Relaxed crystal structures

ScSiTe (P-3m1), relaxed in r2SCAN+rVV10:
{"group": "P-3m1", "cell": {"a": 3.92, "c": 10.916}, "sites": [["Sc", "2c", 0, 0, 0.1969], ["Si", "2d", "1/3", "2/3", 0.9675], ["Te", "2d", "1/3", "2/3", 0.3512]]}

ScSiTe (P4/nmm), relaxed in r2SCAN+rVV10:
{"group": "P4/nmm", "origin": 2, "cell": {"a": 3.765, "c": 8.961}, "sites": [["Si", "2a", 0.75, 0.25, 0], ["Sc", "2c", 0.25, 0.25, 0.2468], ["Te", "2c", 0.25, 0.25, 0.6309]]}

ScZr3Si4Te4 (P4mm), relaxed in r2SCAN+rVV10:
{"group": "P4mm", "cell": {"a": 5.211, "c": 9.858}, "sites": [["Sc", "1a", 0, 0, 0.24], ["Zr", "1b", 0.5, 0.5, 0.2353], ["Zr", "2c", 0.5, 0, 0.7989], ["Si", "4d", 0.2504, 0.2504, 0.0164], ["Te", "2c", 0.5, 0, 0.368], ["Te", "1a", 0, 0, 0.6644], ["Te", "1b", 0.5, 0.5, 0.663]]}

ScZr3Si4Te4 (P4mm), relaxed in PBEsol:
{"group": "P4mm", "cell": {"a": 5.299, "c": 8.7}, "sites": [["Sc", "1a", 0, 0, 0.237], ["Zr", "1b", 0.5, 0.5, 0.2327], ["Zr", "2c", 0.5, 0, 0.751], ["Si", "4d", 0.2502, 0.2502, -0.0079], ["Te", "2c", 0.5, 0, 0.3634], ["Te", "1a", 0, 0, 0.6179], ["Te", "1b", 0.5, 0.5, 0.6161]]}

KSc12Te15 (P-62m), relaxed in r2SCAN+rVV10:
{"group": "P-62m", "cell": {"a": 7.194, "c": 18.541}, "sites": [["K", "1a", 0, 0, 0], ["Te", "6i", 0.3373, 0, 0.1341], ["Sc", "6i", 0.6687, 0, 0.2171], ["Te", "2e", 0, 0, 0.3164], ["Te", "4h", "1/3", "2/3", 0.316], ["Sc", "6i", 0.6663, 0, 0.4079], ["Te", "3g", 0.333, 0, 0.5]]}

KSc18Te21 (P-62m), relaxed in r2SCAN+rVV10:
{"group": "P-62m", "cell": {"a": 7.186, "c": 25.384}, "sites": [["K", "1a", 0, 0, 0], ["Te", "6i", 0.3373, 0, 0.0979], ["Sc", "6i", 0.6687, 0, 0.1585], ["Te", "2e", 0, 0, 0.2312], ["Te", "4h", "1/3", "2/3", 0.2309], ["Sc", "6i", 0.6663, 0, 0.2977], ["Te", "6i", 0.3332, 0, 0.3657], ["Sc", "6i", 0.6666, 0, 0.4328], ["Te", "1b", 0, 0, 0.5], ["Te", "2d", "1/3", "2/3", 0.5]]}

KSc24Te27 (P-62m), relaxed in r2SCAN+rVV10:
{"group": "P-62m", "cell": {"a": 7.179, "c": 32.243}, "sites": [["K", "1a", 0, 0, 0], ["Te", "6i", 0.3373, 0, 0.0772], ["Sc", "6i", 0.6688, 0, 0.1249], ["Te", "2e", 0, 0, 0.1822], ["Te", "4h", "1/3", "2/3", 0.182], ["Sc", "6i", 0.6663, 0, 0.2346], ["Te", "6i", 0.3332, 0, 0.2882], ["Sc", "6i", 0.6665, 0, 0.3409], ["Te", "2e", 0, 0, 0.394], ["Te", "4h", "1/3", "2/3", 0.394], ["Sc", "6i", 0.6667, 0, 0.4467], ["Te", "3g", 0.3334, 0, 0.5]]}

Zr8Si7Te9 (P-4m2), relaxed in r2SCAN+rVV10:
{"group": "P-4m2", "cell": {"a": 7.457, "c": 9.941}, "sites": [["Te", "1a", 0, 0, 0], ["Si", "1b", 0.5, 0.5, 0], ["Si", "2g", 0, 0.5, 0.0007], ["Si", "4h", 0.2645, 0.2645, 0], ["Zr", "4j", 0.2603, 0, 0.214], ["Zr", "4k", 0.2489, 0.5, 0.2136], ["Te", "4j", 0.2467, 0, 0.6538], ["Te", "4k", 0.2514, 0.5, 0.6487]]}

Zr8Si9Te8 (P-4m2), relaxed in r2SCAN+rVV10:
{"group": "P-4m2", "cell": {"a": 7.36, "c": 10.818}, "sites": [["Si", "1a", 0, 0, 0], ["Si", "1b", 0.5, 0.5, 0], ["Si", "1d", 0, 0, 0.5], ["Si", "2g", 0, 0.5, 0.0024], ["Si", "4h", 0.2509, 0.2509, 0], ["Zr", "4j", 0.2543, 0, 0.1938], ["Zr", "4k", 0.2589, 0.5, 0.1958], ["Te", "4j", 0.2532, 0, 0.6827], ["Te", "4k", 0.2482, 0.5, 0.669]]}

KSc24Te27 (C2/m), relaxed in r2SCAN+rVV10:
{"group": "C2/m", "cell": {"a": 7.202, "b": 12.477, "c": 30.832, "beta": 94.47}, "sites": [["K", "2a", 0, 0, 0], ["Sc", "4g", 0, 0.3334, 0], ["Sc", "4i", 0.0386, 0, 0.1159], ["Sc", "8j", 0.0388, 0.3332, 0.116], ["Sc", "4i", 0.0757, 0, 0.2269], ["Sc", "8j", 0.0756, 0.3333, 0.2275], ["Sc", "8j", 0.1119, 0.3332, 0.3357], ["Sc", "4i", 0.1485, 0, 0.4462], ["Sc", "8j", 0.1484, 0.3331, 0.4451], ["Te", "4i", 0.3679, 0, 0.0605], ["Te", "8j", 0.8463, 0.1738, 0.0605], ["Te", "4i", 0.7264, 0, 0.1713], ["Te", "8j", 0.2222, 0.1652, 0.1712], ["Te", "4i", 0.4228, 0, 0.2819], ["Te", "8j", 0.9295, 0.1644, 0.2818], ["Te", "4i", 0.8016, 0, 0.3899], ["Te", "8j", 0.294, 0.1641, 0.3899], ["Te", "2d", 0, 0.5, 0.5], ["Te", "4h", 0, 0.167, 0.5]]}
